Relaxed structures: Ca2CoPt3

In Ca2CoPt3, every Co atom was replaced by Cu, Ru or Pd. Each began in the structure of Ca2CoPt3, and the atoms and the lattice relaxed within its symmetry.

Ca2CoPt3 (C2/m), spin-polarized, relaxed in TM (VASP):
{"group": "C2/m", "cell": {"a": 8.838, "b": 5.439, "c": 5.192, "beta": 122.0}, "sites": [["Ca", "4i", 0.1261, 0.5, 0.3743], ["Co", "2a", 0, 0, 0], ["Pt", "2c", 0, 0, 0.5], ["Pt", "4e", 0.25, 0.25, 0]]}

Ca2CuPt3 (R-3m), relaxed in PBEsol (our DFT code):
{"group": "R-3m", "cell": {"a": 5.428, "c": 12.471}, "sites": [["Ca", "6c", 0, 0, 0.3748], ["Cu", "3a", 0, 0, 0], ["Pt", "9d", 0, 0.5, 0.5]]}

Ca2RuPt3 (started in R-3m), relaxed in r2SCAN (our DFT code):
{"group": "C2/m", "cell": {"a": 9.238, "b": 5.41, "c": 5.344, "beta": 124.56}, "sites": [["Ca", "4i", 0.1264, 0.5, 0.3738], ["Pt", "2c", 0, 0, 0.5], ["Pt", "4e", 0.25, 0.25, 0], ["Ru", "2a", 0, 0, 0]]}

Ca2RuPt3 (started in R-3m), relaxed in HSE06 (our DFT code):
{"group": "C2/m", "cell": {"a": 9.268, "b": 5.396, "c": 5.348, "beta": 124.85}, "sites": [["Ca", "4i", 0.1266, 0.5, 0.3742], ["Pt", "2c", 0, 0, 0.5], ["Pt", "4e", 0.25, 0.25, 0], ["Ru", "2a", 0, 0, 0]]}
